Relaxed structures from a DFT study of B on Ga's site at the antiphase boundary on (110) in GaAs (F-43m); after sliding sideways from the ideal structure

They can include metastable forms, forms that only their symmetry keeps from distorting, and reference structures, such as a clean host or a free molecule. Many lattices were held, and may come from another functional. Learned potentials proposed many of the starting structures, and made any amorphous part.

A periodic cell with the fault and a point defect at one site (108 As, 1 B and 107 Ga atoms), relaxed in r2SCAN:
216
Lattice="0 11.3437 0 -12.0318 0 0 0 0 36.1827" pbc="T T T"
Ga -10.031 2.995 0.976
Ga -6.018 3.008 0.988
Ga -2.006 2.995 0.976
As -8.033 4.422 0.98
As -4.003 4.422 0.98
As -0.002 4.416 0.968
Ga -6.018 8.64 0.99
Ga -10.032 8.662 0.991
Ga -2.005 8.662 0.991
As -8.019 10.069 0.966
As -4.018 10.07 0.966
As -0.002 10.081 1.028
Ga -8.02 0.154 2.955
Ga -4.014 0.154 2.955
Ga -0.001 0.157 3.047
As -10.029 1.566 2.982
As -6.017 1.574 2.988
As -2.006 1.566 2.982
Ga -8.055 5.818 3.002
Ga -3.979 5.818 3.002
Ga -0.001 5.833 2.97
As -6.017 7.206 3.007
As -10.05 7.279 3.03
As -1.985 7.279 3.03
Ga -10.076 2.943 5.016
Ga -1.957 2.943 5.016
Ga -6.016 3.003 4.997
As -8.056 4.371 4.986
As -3.977 4.371 4.986
As 0 4.415 4.962
Ga -10.051 8.736 5.04
Ga -6.016 8.667 4.983
Ga -1.981 8.736 5.04
As -8.013 10.089 4.953
As -4.02 10.089 4.953
As 0 10.245 5.196
As -10.235 1.318 6.943
As -1.796 1.319 6.943
As -6.016 7.147 6.946
Ga -8.064 0.009 7.05
B 0 0.1 6.987
As -6.015 1.473 6.95
As -10.025 7.169 6.95
As -2.006 7.169 6.95
Ga -3.967 0.009 7.05
Ga -8.028 5.7 7.051
Ga -4.002 5.701 7.051
Ga 0.001 5.712 7.052
Ga 0.001 10.099 8.689
Ga -8.045 4.168 8.908
Ga -3.985 4.168 8.908
Ga 0.001 4.2 8.933
Ga -8.023 9.87 8.945
Ga -4.006 9.87 8.945
As -10.067 2.691 8.999
As -6.015 2.748 9.039
As -1.963 2.691 8.999
As -6.014 8.418 9.04
As -10.086 8.503 8.999
As -1.944 8.503 8.999
As -12.03 11.166 10.947
Ga -10.037 1.237 11.005
Ga -6.014 1.236 11.01
Ga -1.991 1.237 11.005
As -12.03 5.505 11.018
As -8.054 5.499 10.991
As -3.974 5.499 10.991
Ga -6.014 6.876 10.984
Ga -10.05 6.951 10.969
Ga -1.978 6.951 10.969
As -8.022 11.174 11.03
As -4.006 11.174 11.03
As -10.027 2.685 12.999
As -6.014 2.702 12.992
As -2.001 2.685 12.999
Ga -12.03 4.106 13.027
Ga -8.031 4.114 13.014
Ga -3.997 4.114 13.013
As -6.014 8.333 12.987
As -10.024 8.353 12.994
As -2.003 8.353 12.994
Ga -12.03 9.767 12.972
Ga -8.014 9.764 13.025
Ga -4.013 9.764 13.025
Ga -10.025 1.261 15.008
Ga -6.014 1.275 15.007
Ga -2.003 1.261 15.008
As -12.03 5.519 15.029
As -8.021 5.519 15.023
As -4.006 5.519 15.023
Ga -10.026 6.937 15.012
Ga -6.014 6.934 15.013
Ga -2.002 6.937 15.012
As -12.03 11.185 14.989
As -8.014 11.19 15.021
As -4.013 11.19 15.022
As -10.025 2.677 17.025
As -6.014 2.682 17.027
As -2.003 2.677 17.025
Ga -12.03 4.098 17.028
Ga -8.021 4.099 17.024
Ga -4.007 4.099 17.024
As -10.024 8.357 17.024
As -6.014 8.353 17.027
As -2.004 8.357 17.024
Ga -12.03 9.775 17.005
Ga -8.017 9.775 17.026
Ga -4.011 9.775 17.026
Ga -10.026 1.263 19.041
Ga -6.014 1.265 19.042
Ga -2.003 1.263 19.041
As -12.03 5.517 19.03
As -8.021 5.517 19.028
As -4.008 5.517 19.028
Ga -10.026 6.938 19.039
Ga -6.014 6.935 19.04
Ga -2.003 6.938 19.039
As -12.03 11.187 19.018
As -8.019 11.189 19.031
As -4.01 11.189 19.031
Ga -8.021 4.1 21.031
Ga -4.009 4.1 21.031
Ga 0.001 4.1 21.032
Ga -8.02 9.771 21.032
Ga -4.01 9.771 21.032
Ga 0.001 9.772 21.025
As -10.026 2.68 21.059
As -6.015 2.682 21.059
As -2.004 2.68 21.059
As -10.026 8.353 21.058
As -6.015 8.351 21.059
As -2.004 8.353 21.058
As -8.022 5.5 23.04
As -4.01 5.5 23.04
As 0 5.5 23.04
As -8.021 11.171 23.04
As -4.011 11.172 23.04
As 0 11.17 23.037
Ga -10.027 1.24 23.062
Ga -6.016 1.241 23.063
Ga -2.005 1.24 23.062
Ga -10.027 6.913 23.063
Ga -6.016 6.912 23.063
Ga -2.005 6.913 23.063
As -10.028 2.757 25.037
As -6.017 2.759 25.037
As -2.005 2.757 25.037
As -10.027 8.43 25.037
As -6.017 8.429 25.037
As -2.006 8.43 25.037
Ga -8.023 4.216 25.141
Ga -4.01 4.216 25.141
Ga -0.001 4.215 25.141
Ga -8.021 9.888 25.141
Ga -4.012 9.888 25.141
Ga -0.001 9.888 25.141
Ga -8.022 0.041 27.038
Ga -4.012 0.041 27.038
Ga -0.001 0.04 27.042
Ga -8.023 5.713 27.038
Ga -4.011 5.713 27.038
Ga -0.001 5.713 27.038
As -10.028 1.499 27.144
As -6.017 1.5 27.143
As -2.007 1.499 27.143
As -10.028 7.172 27.144
As -6.017 7.17 27.143
As -2.006 7.172 27.144
Ga -10.029 3.017 29.116
Ga -6.018 3.019 29.116
Ga -2.007 3.017 29.116
As -8.024 4.43 29.141
As -4.012 4.43 29.141
As -0.002 4.431 29.14
Ga -10.029 8.689 29.118
Ga -6.018 8.687 29.116
Ga -2.007 8.689 29.118
As -8.023 10.101 29.139
As -4.013 10.101 29.139
As -0.002 10.101 29.147
Ga -8.023 0.158 31.146
Ga -4.014 0.158 31.146
As -10.029 1.575 31.119
As -6.018 1.578 31.119
As -2.008 1.575 31.119
Ga -8.025 5.829 31.15
Ga -4.012 5.829 31.15
Ga -0.003 5.83 31.148
As -6.018 7.247 31.12
As -10.03 7.25 31.124
As -2.007 7.25 31.124
Ga -0.003 0.156 31.159
Ga -10.03 2.989 33.137
Ga -6.019 2.994 33.138
Ga -2.007 2.989 33.137
As -0.003 4.409 33.148
Ga -10.03 8.668 33.142
Ga -6.019 8.665 33.137
Ga -2.007 8.668 33.142
As -8.023 10.085 33.148
As -4.015 10.085 33.148
As -8.027 4.41 33.151
As -4.011 4.41 33.151
As -0.003 10.087 33.171
Ga -0.003 5.829 35.148
As -6.019 7.242 35.148
Ga -8.019 0.154 35.153
Ga -4.018 0.155 35.153
Ga -0.003 0.153 35.189
As -10.028 1.571 35.153
As -6.019 1.584 35.157
As -2.009 1.571 35.153
Ga -8.027 5.829 35.154
Ga -4.01 5.829 35.154
As -10.031 7.25 35.156
As -2.006 7.25 35.156

A periodic cell with the fault and a point defect at one site (108 As, 1 B and 107 Ga atoms), relaxed in r2SCAN:
216
Lattice="0 11.3437 0 -12.0318 0 0 0 0 36.1827" pbc="T T T"
Ga -6.019 2.987 0.973
Ga -2.01 2.987 0.973
As -8.024 4.404 0.962
As -4.014 4.405 0.961
As -0.004 4.403 0.962
Ga -10.03 8.673 0.983
Ga -6.052 8.655 1.017
Ga -1.977 8.655 1.017
As -4.014 10.045 0.984
As -12.015 10.116 1.006
As -8.045 10.116 1.006
Ga -10.03 3 1.057
Ga -4.016 0.144 2.96
Ga -12.005 0.214 3.011
Ga -8.057 0.214 3.011
As -6.016 1.57 2.985
As -2.015 1.57 2.985
Ga -11.985 5.757 2.998
Ga -8.077 5.757 2.998
Ga -4.015 5.812 2.966
As -10.032 7.237 2.984
As -6.053 7.186 3.01
As -1.977 7.186 3.01
As -10.031 1.726 3.213
B -10.032 3.005 4.973
Ga -6.08 3.003 4.981
Ga -1.952 3.003 4.981
As -11.809 4.251 4.958
As -8.255 4.251 4.957
As -4.016 4.399 4.955
Ga -10.032 8.688 4.973
Ga -6.023 8.667 4.972
Ga -2.01 8.667 4.972
As -8.02 10.088 4.954
As -4.016 10.077 4.951
As -0.012 10.087 4.954
As -10.032 1.652 6.694
As -6.019 1.49 6.942
As -2.013 1.49 6.942
As -6.044 7.127 6.907
As -1.988 7.126 6.906
As -10.032 7.166 6.933
Ga -4.016 0.029 7.041
Ga -11.987 0.107 6.996
Ga -8.076 0.107 6.996
Ga -11.992 5.659 7.007
Ga -8.071 5.66 7.006
Ga -4.016 5.704 7.035
As -10.031 2.758 8.933
Ga -8.028 4.214 8.928
Ga -4.015 4.217 8.932
Ga -0.002 4.213 8.928
Ga -11.999 9.929 8.897
Ga -8.062 9.93 8.897
Ga -4.015 9.854 8.91
As -6.02 2.76 9.038
As -2.01 2.76 9.037
As -10.03 8.432 9.03
As -6.058 8.434 8.991
As -1.971 8.434 8.991
Ga -10.029 1.24 10.939
Ga -6.013 1.235 10.996
Ga -2.013 1.234 10.996
As -8.025 5.503 11.021
As -4.014 5.526 11.014
As -0.002 5.502 11.021
Ga -10.03 6.914 11
Ga -6.031 6.93 10.981
Ga -1.996 6.93 10.981
As -8.024 11.175 11.016
As -4.013 11.154 11.01
As -0.003 11.174 11.016
As -10.027 2.679 12.96
As -6.012 2.683 12.995
As -2.012 2.683 12.994
Ga -8.022 4.097 13.021
Ga -4.012 4.114 13.018
Ga -0.001 4.097 13.021
As -10.027 8.354 13.002
As -6.02 8.355 12.995
As -2.003 8.355 12.995
Ga -12.03 9.774 13.024
Ga -8.024 9.774 13.024
Ga -4.012 9.77 13.025
Ga -10.026 1.267 14.992
Ga -6.013 1.268 15.014
Ga -2.007 1.267 15.013
As -12.03 5.514 15.024
As -8.021 5.514 15.024
As -4.01 5.52 15.026
Ga -10.026 6.934 15.016
Ga -6.018 6.935 15.011
Ga -2.002 6.935 15.011
As -8.02 11.194 15.023
As -4.01 11.189 15.026
As 0 11.193 15.023
As -10.025 2.679 17.016
As -6.013 2.682 17.03
As -2.004 2.681 17.03
Ga -12.029 4.1 17.028
Ga -8.02 4.1 17.029
Ga -4.009 4.102 17.029
As -10.024 8.353 17.029
As -6.016 8.353 17.027
As -2.002 8.353 17.027
Ga -12.029 9.775 17.027
Ga -8.02 9.775 17.027
Ga -4.009 9.771 17.029
Ga -10.024 1.264 19.037
Ga -6.012 1.264 19.045
Ga -2.003 1.263 19.044
As -12.028 5.516 19.032
As -8.019 5.516 19.033
As -4.008 5.518 19.033
Ga -10.024 6.936 19.045
Ga -6.014 6.936 19.043
Ga -2.001 6.936 19.043
As -12.029 11.189 19.032
As -8.018 11.189 19.032
As -4.008 11.187 19.033
Ga -12.028 4.099 21.035
Ga -8.018 4.099 21.035
Ga -4.007 4.1 21.036
Ga -12.028 9.772 21.036
Ga -8.018 9.772 21.036
Ga -4.007 9.771 21.036
As -10.023 2.68 21.059
As -6.012 2.681 21.063
As -2.002 2.68 21.062
As -10.023 8.353 21.063
As -6.013 8.352 21.062
As -2.001 8.352 21.062
As -12.028 5.498 23.044
As -8.018 5.498 23.044
As -4.007 5.5 23.044
As -12.029 11.172 23.044
As -8.018 11.172 23.044
As -4.007 11.171 23.044
Ga -10.023 1.241 23.067
Ga -6.012 1.241 23.067
Ga -2.002 1.241 23.067
Ga -10.023 6.912 23.068
Ga -6.013 6.912 23.067
Ga -2.001 6.912 23.067
As -10.024 2.757 25.045
As -6.013 2.758 25.042
As -2.003 2.758 25.042
As -10.024 8.43 25.041
As -6.014 8.429 25.042
As -2.002 8.429 25.042
Ga -12.029 4.215 25.146
Ga -8.018 4.215 25.146
Ga -4.008 4.216 25.146
Ga -12.029 9.888 25.146
Ga -8.019 9.888 25.146
Ga -4.008 9.886 25.146
Ga -12.029 0.041 27.044
Ga -8.019 0.04 27.044
Ga -4.008 0.04 27.043
Ga -12.029 5.712 27.043
Ga -8.02 5.713 27.043
Ga -4.008 5.714 27.043
As -6.013 1.498 27.148
As -2.003 1.498 27.148
As -10.024 7.171 27.148
As -6.015 7.171 27.149
As -2.002 7.171 27.149
As -10.024 1.498 27.154
Ga -10.025 3.014 29.133
Ga -6.014 3.016 29.12
Ga -2.005 3.016 29.12
As -12.03 4.427 29.144
As -8.02 4.427 29.144
As -4.009 4.43 29.144
Ga -10.025 8.688 29.121
Ga -6.016 8.689 29.123
Ga -2.002 8.688 29.123
As -12.03 10.103 29.148
As -8.021 10.103 29.148
As -4.009 10.1 29.145
As -10.026 1.58 31.147
As -6.014 1.578 31.125
As -2.006 1.578 31.125
As -10.026 7.245 31.123
As -6.018 7.247 31.127
As -2.003 7.247 31.127
Ga -8.022 0.16 31.156
Ga -4.01 0.157 31.152
Ga 0.001 0.16 31.157
Ga -8.022 5.825 31.152
Ga -4.01 5.83 31.152
Ga 0.001 5.824 31.152
Ga -6.012 2.991 33.144
Ga -2.011 2.991 33.145
Ga -10.028 8.665 33.138
Ga -6.021 8.665 33.144
Ga -2.003 8.665 33.144
Ga -10.028 2.991 33.178
As -8.021 4.408 33.157
As -4.012 4.42 33.158
As -0.002 4.408 33.157
As -12.03 10.085 33.157
As -8.025 10.085 33.157
As -4.012 10.078 33.15
Ga -4.013 0.133 35.163
Ga -8.027 0.154 35.164
Ga 0.001 0.154 35.164
As -10.029 1.576 35.21
As -6.014 1.563 35.152
As -2.012 1.562 35.152
Ga -8.026 5.831 35.152
Ga -4.013 5.843 35.161
Ga 0 5.831 35.152
As -10.029 7.254 35.153
As -6.028 7.258 35.165
As -1.998 7.258 35.165

A periodic cell with the fault and a point defect at one site (108 As, 1 B and 107 Ga atoms), relaxed in r2SCAN:
216
Lattice="0 11.3437 0 -12.0318 0 0 0 0 36.1827" pbc="T T T"
Ga -10.075 2.929 1.003
Ga -1.957 2.929 1.003
Ga -6.016 2.984 0.978
As -8.054 4.36 0.982
As -3.978 4.36 0.982
As 0 4.405 0.956
Ga -6.016 8.65 0.975
Ga -10.062 8.726 1.025
Ga -1.97 8.726 1.025
As -8.016 10.076 0.957
As -4.016 10.077 0.957
As 0 10.247 1.191
Ga -8.075 0.146 2.949
Ga -3.957 0.146 2.949
Ga 0 5.825 2.95
B 0 0.154 2.953
As -10.248 1.403 2.972
As -1.784 1.404 2.973
As -6.016 1.552 2.974
Ga -8.028 5.808 2.952
Ga -4.004 5.808 2.952
As -10.026 7.24 2.981
As -6.016 7.219 2.979
As -2.006 7.24 2.981
As -0.001 10.266 4.713
Ga -10.079 2.947 4.933
Ga -1.953 2.947 4.933
As -8.057 4.369 4.922
As -3.976 4.369 4.922
As 0 4.421 4.948
Ga -10.063 8.754 4.917
Ga -1.97 8.754 4.918
As -8.015 10.094 4.947
As -4.017 10.095 4.947
Ga -6.016 3.005 4.959
Ga -6.016 8.672 4.966
Ga 0 0.029 6.943
As -10.029 1.487 6.934
As -6.016 1.498 6.933
As -2.004 1.487 6.934
As -6.017 7.135 6.911
As -10.05 7.209 6.891
As -1.983 7.209 6.892
Ga -8.018 0.039 7.041
Ga -4.014 0.039 7.042
Ga -8.06 5.709 7
Ga -3.973 5.709 7
Ga 0 5.727 7.034
Ga -8.036 4.228 8.915
Ga -3.996 4.228 8.915
Ga 0 4.222 8.924
Ga -8.018 9.875 8.924
Ga -4.015 9.875 8.924
Ga 0 9.875 8.861
As -10.031 2.759 9.029
As -6.016 2.781 9.021
As -2.001 2.759 9.029
As -10.028 8.426 9.02
As -6.016 8.407 9.016
As -2.004 8.426 9.02
Ga -10.028 1.236 10.993
Ga -2.004 1.236 10.993
Ga -6.016 1.251 10.991
As -8.024 5.499 11.022
As -4.008 5.499 11.022
As 0 5.498 11.028
Ga -10.028 6.911 10.996
Ga -6.016 6.907 10.998
Ga -2.004 6.91 10.996
As -8.016 11.172 11.018
As -4.016 11.172 11.018
As 0 11.166 10.977
As -10.027 2.674 13
As -6.016 2.68 13.002
As -2.004 2.674 13
Ga -8.023 4.096 13.027
Ga -4.009 4.096 13.027
Ga 0 4.094 13.031
As -10.026 8.355 12.995
As -6.016 8.351 12.999
As -2.006 8.355 12.996
Ga -8.019 9.774 13.026
Ga -4.013 9.773 13.026
Ga 0 9.774 13
Ga -10.027 1.26 15.018
Ga -6.016 1.263 15.019
Ga -2.004 1.261 15.018
As -8.022 5.516 15.028
As -4.009 5.516 15.028
As 0 5.516 15.029
Ga -10.027 6.937 15.014
Ga -6.016 6.933 15.016
Ga -2.004 6.937 15.015
As -8.02 11.187 15.031
As -4.011 11.187 15.031
As 0 11.184 15.014
As -10.027 2.678 17.032
As -6.016 2.681 17.033
As -2.004 2.678 17.033
Ga -8.022 4.099 17.032
Ga -4.009 4.099 17.032
Ga 0 4.1 17.033
As -6.016 8.349 17.033
As -10.026 8.351 17.032
As -2.005 8.351 17.032
Ga -8.02 9.77 17.033
Ga -4.011 9.77 17.033
Ga 0 9.771 17.024
Ga -10.027 1.262 19.048
Ga -6.016 1.263 19.048
Ga -2.005 1.262 19.048
As -8.022 5.515 19.037
As -4.01 5.515 19.037
As 0 5.515 19.037
Ga -10.027 6.935 19.048
Ga -6.016 6.933 19.049
Ga -2.005 6.935 19.048
As -8.021 11.187 19.037
As -4.011 11.187 19.037
As 0 11.186 19.033
Ga -8.022 4.098 21.04
Ga -4.01 4.098 21.04
Ga 0 4.098 21.04
Ga -8.021 9.77 21.04
Ga -4.011 9.77 21.04
Ga 0 9.771 21.04
As -10.027 2.678 21.067
As -6.016 2.68 21.067
As -2.005 2.678 21.067
As -10.026 8.351 21.067
As -6.016 8.35 21.067
As -2.005 8.351 21.067
As -8.022 5.498 23.048
As -4.01 5.498 23.048
As 0 5.499 23.047
As -8.021 11.17 23.047
As -4.011 11.171 23.047
Ga -10.027 1.239 23.072
Ga -6.016 1.24 23.072
Ga -2.005 1.239 23.072
Ga -10.027 6.912 23.072
Ga -6.016 6.911 23.072
Ga -2.005 6.912 23.072
As 0 11.169 23.051
As -10.027 2.758 25.045
As -6.016 2.76 25.045
As -2.004 2.758 25.045
As -10.026 8.43 25.046
As -6.016 8.429 25.045
As -2.005 8.43 25.046
Ga 0 4.217 25.15
Ga -8.02 9.887 25.149
Ga -4.011 9.887 25.149
Ga -8.022 4.216 25.151
Ga -4.009 4.216 25.151
Ga 0 9.887 25.157
Ga -8.02 0.042 27.045
Ga -4.011 0.042 27.045
Ga -8.023 5.714 27.048
Ga -4.009 5.714 27.048
Ga 0 5.715 27.046
Ga 0 0.04 27.059
As -10.026 1.498 27.152
As -6.016 1.501 27.151
As -2.005 1.498 27.152
As -10.027 7.174 27.155
As -6.016 7.17 27.152
As -2.004 7.174 27.155
Ga -10.027 3.015 29.124
Ga -6.016 3.02 29.124
Ga -2.004 3.015 29.124
As -8.023 4.43 29.15
As -4.008 4.43 29.15
As 0 4.429 29.146
Ga -10.027 8.694 29.128
Ga -6.016 8.69 29.123
Ga -2.004 8.694 29.128
As -8.019 10.104 29.147
As -4.012 10.104 29.147
As 0 10.107 29.17
As -10.026 1.575 31.13
As -6.016 1.588 31.132
As -2.006 1.575 31.129
Ga 0 5.833 31.15
As -6.016 7.246 31.124
As -10.029 7.253 31.131
As -2.003 7.253 31.131
Ga -8.016 0.159 31.156
Ga -4.015 0.159 31.156
Ga 0 0.157 31.19
Ga -8.024 5.833 31.155
Ga -4.007 5.833 31.155
Ga -10.028 3 33.138
Ga -6.016 3.012 33.149
Ga -2.004 3 33.138
Ga -6.016 8.647 33.15
As -8.031 4.427 33.164
As -4.001 4.426 33.164
As 0 4.42 33.153
Ga -10.03 8.667 33.152
Ga -2.002 8.667 33.152
As -8.017 10.074 33.15
As -4.015 10.074 33.15
As 0 10.088 33.211
Ga -8.02 0.154 35.144
Ga -4.012 0.154 35.144
As -10.026 1.571 35.142
As -6.016 1.575 35.144
As -2.006 1.571 35.142
Ga 0 0.165 35.231
Ga -8.053 5.825 35.185
Ga -3.98 5.825 35.185
Ga 0 5.841 35.153
As -6.016 7.215 35.165
As -10.048 7.285 35.188
As -1.985 7.285 35.188

A periodic cell with the fault and a point defect at one site (108 As, 1 B and 107 Ga atoms), relaxed in r2SCAN:
216
Lattice="0 11.3437 0 -12.0318 0 0 0 0 36.1827" pbc="T T T"
B -10.028 2.99 0.956
Ga -6.072 2.982 0.962
Ga -1.952 2.983 0.962
As -11.811 4.24 0.951
As -8.245 4.24 0.951
As -4.012 4.389 0.952
Ga -6.023 8.645 0.964
Ga -2.001 8.646 0.964
Ga -10.028 8.662 0.964
As -8.021 10.075 0.951
As -4.012 10.058 0.951
As -0.003 10.075 0.951
As -10.028 1.738 2.728
Ga -4.012 0.146 2.938
Ga -11.996 0.22 2.888
Ga -8.059 0.22 2.888
Ga -11.984 5.762 2.908
Ga -8.072 5.762 2.908
Ga -4.012 5.82 2.936
As -6.05 7.195 2.947
As -1.974 7.195 2.947
As -6.013 1.57 2.969
As -2.011 1.571 2.97
As -10.028 7.24 2.972
Ga -10.028 3.016 4.881
As -8.024 4.421 4.945
As -4.012 4.425 4.944
As 0.001 4.421 4.945
Ga -6.049 8.688 4.925
Ga -1.974 8.688 4.925
As -12.01 10.141 4.899
As -8.045 10.141 4.899
As -4.012 10.069 4.921
Ga -6.017 3.014 4.966
Ga -2.007 3.014 4.967
Ga -10.028 8.702 4.958
As -10.027 1.49 6.878
As -6.015 1.488 6.926
As -2.008 1.488 6.927
As -10.027 7.18 6.926
As -6.027 7.184 6.914
As -1.997 7.184 6.914
Ga -12.029 0.037 7.023
Ga -8.026 0.037 7.023
Ga -4.012 0.024 7.023
Ga -8.024 5.72 7.034
Ga -4.012 5.732 7.026
Ga 0.001 5.72 7.034
Ga -8.021 4.214 8.92
Ga -4.011 4.226 8.921
Ga -0.002 4.214 8.92
Ga -8.024 9.887 8.923
Ga -4.011 9.883 8.926
Ga 0.001 9.887 8.923
As -10.027 2.756 8.993
As -6.012 2.759 9.025
As -2.01 2.759 9.026
As -10.027 8.43 9.035
As -6.02 8.43 9.028
As -2.003 8.43 9.028
Ga -10.027 1.243 10.981
Ga -6.015 1.243 11
Ga -2.008 1.243 11
As -8.023 5.494 11.024
As -4.011 5.499 11.027
As 0 5.494 11.024
Ga -10.027 6.908 11.002
Ga -6.019 6.909 10.999
Ga -2.004 6.909 10.999
As -8.021 11.175 11.02
As -4.011 11.171 11.024
As -0.001 11.175 11.021
As -10.027 2.678 12.994
As -6.016 2.68 13.006
As -2.006 2.68 13.006
Ga -8.022 4.097 13.032
Ga -4.011 4.099 13.034
Ga 0 4.097 13.033
As -10.027 8.352 13.003
As -6.018 8.352 13.002
As -2.004 8.352 13.002
Ga -8.022 9.773 13.028
Ga -4.011 9.77 13.03
Ga 0 9.773 13.028
Ga -10.027 1.263 15.016
Ga -6.016 1.262 15.022
Ga -2.006 1.262 15.022
As -8.022 5.516 15.034
As -4.011 5.517 15.034
As 0 5.516 15.034
Ga -10.027 6.936 15.022
Ga -6.017 6.936 15.021
Ga -2.005 6.936 15.021
As -8.022 11.188 15.033
As -4.011 11.186 15.034
As 0 11.188 15.033
As -10.027 2.679 17.035
As -6.016 2.68 17.038
As -2.006 2.68 17.038
Ga -8.022 4.099 17.038
Ga -4.011 4.101 17.038
Ga 0 4.099 17.038
As -10.027 8.351 17.038
As -6.017 8.351 17.038
As -2.005 8.351 17.038
Ga -8.022 9.772 17.038
Ga -4.011 9.771 17.038
Ga 0 9.772 17.038
As -8.021 5.515 19.042
As -4.01 5.516 19.042
As 0.001 5.515 19.042
As -8.021 11.188 19.042
As -4.01 11.187 19.042
As 0 11.188 19.042
Ga -10.026 1.264 19.054
Ga -6.015 1.264 19.054
Ga -2.005 1.264 19.054
Ga -10.026 6.935 19.054
Ga -6.016 6.935 19.054
Ga -2.004 6.935 19.054
Ga -8.021 4.099 21.045
Ga -4.01 4.1 21.045
Ga 0.001 4.099 21.045
Ga -8.021 9.771 21.045
Ga -4.01 9.77 21.044
Ga 0.001 9.771 21.045
As -10.026 2.679 21.075
As -6.015 2.68 21.072
As -2.005 2.68 21.072
As -10.026 8.352 21.071
As -6.016 8.351 21.072
As -2.004 8.351 21.072
Ga -10.026 1.24 23.083
Ga -6.015 1.239 23.076
Ga -2.005 1.239 23.076
As -8.021 5.499 23.053
As -4.01 5.5 23.052
As 0.001 5.499 23.053
Ga -10.026 6.912 23.076
Ga -6.016 6.912 23.078
Ga -2.004 6.912 23.078
As -8.021 11.171 23.053
As -4.01 11.17 23.052
As 0 11.171 23.053
As -6.015 2.759 25.048
As -2.006 2.759 25.048
As -10.026 8.431 25.049
As -10.026 2.757 25.061
As -6.017 8.43 25.051
As -2.004 8.43 25.051
Ga -8.021 4.215 25.154
Ga -4.01 4.217 25.153
Ga 0 4.215 25.154
Ga -8.021 9.889 25.156
Ga -4.01 9.887 25.155
Ga 0.001 9.889 25.156
Ga -4.01 0.043 27.049
Ga -4.01 5.715 27.05
Ga -8.022 0.045 27.053
Ga 0.001 0.045 27.053
Ga -8.022 5.711 27.05
Ga 0.001 5.711 27.05
As -10.026 1.5 27.173
As -6.015 1.502 27.155
As -2.006 1.502 27.155
As -10.026 7.17 27.154
As -6.017 7.17 27.158
As -2.003 7.17 27.158
Ga -6.011 3.018 29.129
Ga -2.01 3.018 29.129
Ga -10.027 8.691 29.123
Ga -6.019 8.691 29.129
Ga -2.002 8.691 29.129
As -4.011 10.097 29.147
Ga -10.026 3.014 29.162
As -8.021 4.427 29.153
As -4.011 4.44 29.155
As 0 4.427 29.153
As -12.03 10.105 29.154
As -8.024 10.105 29.154
As -6.012 1.566 31.124
As -2.01 1.566 31.124
As -10.027 7.255 31.127
As -6.026 7.261 31.139
As -1.996 7.261 31.139
Ga -4.011 0.137 31.162
Ga -12.029 0.158 31.163
Ga -8.025 0.158 31.163
As -10.027 1.579 31.184
Ga -12.03 5.835 31.152
Ga -8.023 5.835 31.152
Ga -4.011 5.847 31.162
Ga -6.015 2.99 33.131
Ga -2.008 2.99 33.132
As -8.021 4.406 33.143
As -4.011 4.41 33.145
As -0.002 4.407 33.144
Ga -10.027 8.677 33.141
Ga -10.027 3.002 33.218
Ga -6.048 8.66 33.175
Ga -1.974 8.66 33.175
As -4.011 10.05 33.165
As -12.012 10.12 33.186
As -8.042 10.12 33.186
Ga -4.012 0.143 35.144
As -6.012 1.57 35.14
As -2.011 1.57 35.14
Ga -4.011 5.818 35.15
As -10.028 7.241 35.14
Ga -11.998 0.217 35.193
Ga -8.056 0.217 35.193
Ga -11.984 5.763 35.178
Ga -8.071 5.763 35.177
As -6.049 7.195 35.167
As -1.974 7.195 35.167
As -10.027 1.734 35.369
